Relaxed surfaces of BaTiN2 (P4/nmm)

Miller indices refer to the conventional cell with roughly a = 4.0 Å, c = 8.0 Å. A slab's termination, or an adsorbate's site, needn't be the most stable one. Unless it was free, the lattice is the bulk crystal's, which may come from another functional.

A (001) slab with N added as an adsorbate (Ba4N9Ti4, net moment 1 μB), relaxed in RPBE with the first 10 atoms held:
17
Lattice="4.0254 4.0254 0 -4.0254 4.0254 0 0 0 21.2012" pbc="T T F"
Ba 1.006 1.006 6.631
Ba 1.006 5.032 6.631
N -1.006 3.019 6.879
N 3.019 3.019 6.879
Ti -1.006 3.019 8.701
Ti 3.019 3.019 8.701
N -1.006 1.006 9.351
N -3.019 3.019 9.351
N 1.006 3.019 9.351
N -1.006 5.032 9.351
Ti 1.009 1.008 10.03
Ti 1.01 5.034 9.976
N -3.016 5.034 11.849
N 1.01 5.034 11.867
Ba -1.001 3.024 12.313
Ba -1.001 7.048 12.283
N 1.012 5.038 13.163
